Relaxed structures: Pnma TiSi(210) on Fm-3m NbN(100)

2 cells of TiSi(210) on 10 of NbN(100), with [001] along [01-2]; the film is strained by +1.1% and −1.3% in the plane and +0.3% along its normal. The learned potential PET-MAD placed the film on the substrate, for up to three pairs of terminations. DFT then relaxed up to 6 Å on each side of the interface, with the rest of the substrate held and the rest of the film rigid, and the same atoms of each slab alone.

The interface (60 N, 60 Nb, 40 Si and 40 Ti atoms), relaxed in r2SCAN+rVV10:
200
Lattice="3.1143 9.3429 0 -9.3429 3.1143 0 0 0 38.4" pbc="T T F"
N -9.335 3.116 7.25
N -6.221 3.116 7.25
N -3.106 3.116 7.25
N 0.008 3.116 7.25
N -6.221 6.23 7.25
N -3.106 6.23 7.25
N 0.008 6.23 7.25
N -6.221 9.345 7.25
N -3.106 9.345 7.25
N 0.008 9.345 7.25
Nb -4.666 1.557 7.525
Nb -1.551 1.558 7.525
Nb -7.78 4.672 7.525
Nb -4.666 4.672 7.525
Nb -1.551 4.672 7.525
Nb -7.78 7.786 7.525
Nb -4.666 7.786 7.525
Nb -1.551 7.786 7.525
Nb 1.563 7.786 7.525
Nb -4.666 10.9 7.525
Nb 0.001 0.001 9.447
Nb -6.228 3.116 9.447
Nb -3.114 3.116 9.447
Nb 0.001 3.116 9.447
Nb -6.228 6.23 9.447
Nb -3.114 6.23 9.447
Nb 0.001 6.23 9.447
Nb -6.228 9.344 9.447
Nb -3.113 9.344 9.447
Nb 0.001 9.344 9.447
N -4.67 1.559 9.635
N -1.556 1.559 9.635
N -7.785 4.673 9.635
N -4.67 4.673 9.635
N -1.556 4.673 9.635
N 1.558 4.673 9.635
N -4.67 7.788 9.635
N -1.556 7.788 9.635
N 1.558 7.788 9.635
N -4.67 10.902 9.635
N 0 0 11.801
Nb -4.671 1.557 11.801
Nb -1.557 1.557 11.801
N -6.229 3.114 11.801
N -3.114 3.114 11.801
N 0 3.114 11.801
Nb -7.786 4.671 11.801
Nb -4.671 4.671 11.801
Nb -1.557 4.671 11.801
Nb 1.557 4.671 11.801
N -6.229 6.229 11.801
N -3.114 6.229 11.801
N 0 6.229 11.801
Nb -4.671 7.786 11.801
Nb -1.557 7.786 11.801
Nb 1.557 7.786 11.801
N -6.229 9.343 11.801
N -3.114 9.343 11.801
N 0 9.343 11.801
Nb -4.671 10.9 11.801
N -1.379 1.581 13.898
Nb -6.227 3.298 13.93
N -7.951 4.677 13.94
N -1.708 4.662 13.905
N -7.614 7.813 13.922
N -1.388 7.794 13.877
Nb 0.028 9.534 13.948
N -4.523 10.929 13.931
Nb -3.13 2.946 13.984
Nb 0.028 3.277 14.006
Nb -6.233 6.07 13.976
Nb 0.012 6.077 14.006
Nb -3.138 6.383 13.969
N 1.428 7.796 13.982
Nb -3.11 9.195 13.966
Nb -6.197 9.508 13.961
N -4.555 4.684 14.122
N -4.805 7.789 14.099
N -1.694 10.91 14.091
Nb -6.227 12.338 14.145
Nb -1.632 7.732 16.019
Nb -1.613 1.488 16.085
Nb 1.431 4.656 16.06
Nb -1.472 4.771 16.054
N -6.289 9.323 16.13
N -3.125 9.395 16.132
Nb -4.792 10.959 16.091
N -6.272 3.108 16.177
N -0.055 3.07 16.234
N -3.083 3.177 16.2
Nb -7.775 4.672 16.17
N -3.19 6.181 16.192
N -6.275 6.273 16.209
Nb 1.613 7.909 16.161
N -0.071 9.323 16.229
N 0.058 6.32 16.26
N 0.015 0.087 16.404
Nb -4.672 1.61 16.381
Nb -4.715 4.646 16.422
Nb -4.709 7.8 16.361
N -1.603 4.805 18.124
N -1.548 7.808 18.129
N -1.568 1.529 18.198
N -7.813 4.68 18.296
N 1.519 4.675 18.286
Nb -3.085 6.374 18.348
Nb -3.228 9.154 18.294
Nb -6.155 9.37 18.277
N -4.681 10.977 18.289
Nb -3.179 3 18.38
Nb -6.153 5.983 18.442
N 1.652 7.808 18.417
Nb -6.063 3.028 18.46
Nb -0.178 3.271 18.54
Nb -0.059 6.322 18.59
N -4.826 7.734 18.613
Nb 0.006 9.312 18.567
N -1.635 10.707 18.644
N -4.49 4.68 18.663
Nb -0.032 0.189 18.826
Si 1.588 4.786 20.201
Si -4.669 10.701 20.242
Ti 1.929 7.366 20.55
Si -1.893 3.368 20.671
Ti -4.075 5.01 20.668
Si -0.492 8.04 20.723
Ti -4.929 8.102 20.709
Ti -2.201 9.989 20.715
Ti 0.475 2.419 21.003
Si -6.408 6.026 20.974
Si -2.622 7.152 21.175
Ti -0.64 5.47 21.305
Ti -2.182 0.792 21.382
Si -4.025 2.6 21.436
Si -9.07 3.11 21.405
Ti -6.549 3.437 21.431
Si -3.021 8.851 22.936
Si 2.014 8.298 23.031
Si 0.539 3.736 23.073
Si -4.54 4.198 23.097
Ti -4.846 10.679 23.09
Ti -2.095 3.309 23.241
Ti -0.575 7.99 23.23
Ti -6.391 5.977 23.385
Ti 0.277 1.202 23.722
Ti 1.809 5.88 23.713
Ti -3.219 6.289 23.696
Si -5.132 8.102 23.703
Ti -1.675 10.932 23.708
Si -0.752 5.542 23.85
Si -2.297 0.852 23.883
Si -6.647 3.388 23.914
Si -5.56 9.725 25.445
Si -2.121 4.491 25.504
Si -0.57 9.157 25.503
Ti 0.357 3.746 25.631
Ti -4.693 4.176 25.629
Si -7.126 5.048 25.551
Ti 1.914 8.417 25.631
Ti -3.135 8.848 25.629
Ti -2.319 2.029 26.136
Ti -7.363 2.462 26.137
Ti -0.762 6.701 26.136
Ti -5.806 7.133 26.137
Si 0.116 1.151 26.278
Si -4.893 1.723 26.275
Si 1.673 5.822 26.278
Si -3.336 6.395 26.275
Si -0.317 2.825 27.892
Si -4.677 5.309 27.892
Si 1.24 7.497 27.892
Si -3.12 9.98 27.892
Ti -2.197 4.614 28.066
Ti -7.258 5.004 28.067
Ti -0.639 9.285 28.066
Ti -5.701 9.676 28.067
Ti -0.556 0.213 28.593
Ti -4.861 2.869 28.591
Ti 1.001 4.884 28.593
Ti -3.304 7.54 28.591
Si -2.416 2.043 28.674
Si -7.446 2.522 28.674
Si -0.858 6.715 28.674
Si -5.889 7.194 28.674
Ti -0.415 2.757 30.392
Ti -4.715 5.423 30.392
Ti 1.142 7.429 30.392
Ti -3.158 10.094 30.392
Si -2.878 3.595 30.527
Si -7.189 6.234 30.524
Si -1.321 8.266 30.527
Si -5.632 10.905 30.524
Ti -7.353 3.744 30.834
Ti -1.516 5.686 30.836
Ti -5.795 8.416 30.834
Ti 0.041 10.357 30.836
Si -0.643 0.327 31.26
Si -4.997 2.834 31.259
Si 0.914 4.998 31.26
Si -3.44 7.505 31.259

The slab of Fm-3m NbN(100) alone (60 N and 60 Nb atoms), relaxed in r2SCAN+rVV10:
120
Lattice="3.1143 9.3429 0 -9.3429 3.1143 0 0 0 25.6" pbc="T T F"
N -9.335 3.116 7.162
N -6.221 3.116 7.162
N -3.106 3.116 7.162
N 0.008 3.116 7.162
N -6.221 6.23 7.162
N -3.106 6.23 7.162
N 0.008 6.23 7.162
N -6.221 9.345 7.162
N -3.106 9.345 7.162
N 0.008 9.345 7.162
Nb -4.666 1.557 7.437
Nb -1.551 1.558 7.437
Nb -7.78 4.672 7.437
Nb -4.666 4.672 7.437
Nb -1.551 4.672 7.437
Nb -7.78 7.786 7.437
Nb -4.666 7.786 7.437
Nb -1.551 7.786 7.437
Nb 1.563 7.786 7.437
Nb -4.666 10.9 7.437
Nb 0.001 0.001 9.359
Nb -6.228 3.116 9.359
Nb -3.114 3.116 9.359
Nb 0.001 3.116 9.359
Nb -6.228 6.23 9.359
Nb -3.114 6.23 9.359
Nb 0.001 6.23 9.359
Nb -6.228 9.344 9.359
Nb -3.113 9.344 9.359
Nb 0.001 9.344 9.359
N -4.67 1.559 9.547
N -1.556 1.559 9.547
N -7.785 4.673 9.547
N -4.67 4.673 9.547
N -1.556 4.673 9.547
N 1.558 4.673 9.547
N -4.67 7.788 9.547
N -1.556 7.788 9.547
N 1.558 7.788 9.547
N -4.67 10.902 9.547
N 0 0 11.713
Nb -4.671 1.557 11.713
Nb -1.557 1.557 11.713
N -6.229 3.114 11.713
N -3.114 3.114 11.713
N 0 3.114 11.713
Nb -7.786 4.671 11.713
Nb -4.671 4.671 11.713
Nb -1.557 4.671 11.713
Nb 1.557 4.671 11.713
N -6.229 6.229 11.713
N -3.114 6.229 11.713
N 0 6.229 11.713
Nb -4.671 7.786 11.713
Nb -1.557 7.786 11.713
Nb 1.557 7.786 11.713
N -6.229 9.343 11.713
N -3.114 9.343 11.713
N 0 9.343 11.713
Nb -4.671 10.9 11.713
Nb 0.002 0.13 13.838
Nb -6.254 2.977 13.838
Nb -0.024 2.979 13.838
Nb -3.121 3.259 13.838
Nb -3.127 6.071 13.837
Nb -6.247 6.39 13.837
Nb -0.016 6.391 13.837
Nb -6.235 9.176 13.837
Nb -0.012 9.188 13.837
Nb -3.121 9.485 13.838
N -1.684 1.541 13.965
N -4.564 1.565 13.963
N -7.682 4.69 13.966
N -4.81 4.668 13.964
N -1.444 4.683 13.967
N 1.412 4.676 13.966
N -4.551 7.781 13.965
N -1.698 7.78 13.967
N 1.676 7.782 13.964
N -4.803 10.881 13.968
N -0.012 0.131 16.072
N -6.233 2.985 16.07
N -0.002 2.984 16.073
N -3.124 3.243 16.07
N -3.117 6.099 16.075
N -6.237 6.355 16.072
N -0.011 6.356 16.075
N -6.234 9.217 16.074
N -0.007 9.216 16.071
N -3.128 9.474 16.074
Nb -4.542 1.555 16.203
Nb -1.702 1.561 16.201
Nb -7.654 4.666 16.206
Nb -4.814 4.673 16.2
Nb -1.424 4.665 16.208
Nb 1.413 4.674 16.202
Nb -4.541 7.782 16.206
Nb -1.705 7.791 16.204
Nb 1.685 7.784 16.204
Nb -4.819 10.907 16.205
Nb -6.24 3.141 18.158
Nb -3.135 3.086 18.157
Nb -0.014 3.142 18.16
Nb -6.249 6.202 18.159
Nb -0.019 6.202 18.162
Nb -3.128 6.253 18.161
Nb -3.132 9.313 18.161
Nb 3.095 9.311 18.159
Nb -6.24 9.366 18.161
Nb -0.01 9.368 18.158
N -1.557 1.56 18.503
N -7.815 4.667 18.504
N -4.673 4.675 18.504
N -1.585 4.668 18.507
N 1.554 4.674 18.506
N -4.698 7.78 18.507
N -1.559 7.787 18.506
N 1.531 7.779 18.506
N -4.671 10.901 18.505
N -1.585 10.894 18.503

The strained slab of Pnma TiSi(210) alone (40 Si and 40 Ti atoms), relaxed in r2SCAN+rVV10:
80
Lattice="3.1143 9.3429 0 -9.3429 3.1143 0 0 0 24" pbc="T T F"
Si -1.954 3.463 6.634
Si -6.322 5.933 6.634
Si -0.397 8.134 6.634
Si -4.764 10.605 6.633
Ti 0.395 2.528 7.029
Ti -3.881 5.271 7.028
Ti 1.952 7.2 7.029
Ti -2.324 9.943 7.028
Si -4.081 2.682 7.325
Si -9.111 3.162 7.326
Si -2.524 7.354 7.325
Si -7.554 7.834 7.326
Ti -2.234 0.858 7.482
Ti -6.539 3.513 7.483
Ti -0.677 5.529 7.483
Ti -4.982 8.185 7.483
Si 0.476 3.768 9.186
Si -4.56 4.231 9.185
Si 2.033 8.439 9.186
Si -3.003 8.903 9.185
Ti -2.109 3.403 9.298
Ti -6.409 6.075 9.298
Ti -0.552 8.074 9.298
Ti -4.852 10.746 9.298
Ti 0.281 1.286 9.797
Ti -4.783 1.662 9.796
Ti 1.838 5.957 9.797
Ti -3.226 6.334 9.796
Si -2.297 0.964 9.992
Si -6.653 3.466 9.993
Si -0.74 5.635 9.992
Si -5.096 8.138 9.993
Si -2.109 4.56 11.604
Si -7.103 5.147 11.603
Si -0.552 9.231 11.604
Si -5.546 9.818 11.603
Ti 0.379 3.825 11.746
Ti -4.671 4.256 11.743
Ti 1.936 8.497 11.746
Ti -3.113 8.927 11.743
Ti -2.297 2.109 12.251
Ti -7.341 2.541 12.252
Ti -0.74 6.78 12.251
Ti -5.784 7.213 12.252
Si 0.138 1.231 12.393
Si -4.871 1.803 12.389
Si 1.695 5.902 12.393
Si -3.314 6.474 12.389
Si -0.295 2.905 14.007
Si -4.655 5.388 14.007
Si 1.262 7.577 14.007
Si -3.098 10.06 14.007
Ti -2.175 4.693 14.181
Ti -7.236 5.084 14.181
Ti -0.617 9.365 14.181
Ti -5.679 9.755 14.181
Ti -0.534 0.292 14.708
Ti -4.839 2.948 14.705
Ti 1.023 4.964 14.708
Ti -3.282 7.62 14.705
Si -2.393 2.123 14.788
Si -7.424 2.602 14.788
Si -0.836 6.794 14.788
Si -5.867 7.273 14.788
Ti -0.393 2.837 16.506
Ti -4.694 5.502 16.507
Ti 1.164 7.508 16.506
Ti -3.136 10.174 16.507
Si -2.856 3.674 16.641
Si -7.167 6.313 16.638
Si -1.299 8.346 16.641
Si -5.61 10.985 16.638
Ti -7.331 3.824 16.949
Ti -5.773 8.495 16.949
Ti -3.052 1.094 16.95
Ti -1.494 5.765 16.95
Si -0.621 0.407 17.375
Si -4.975 2.913 17.374
Si 0.936 5.078 17.375
Si -3.418 7.585 17.374
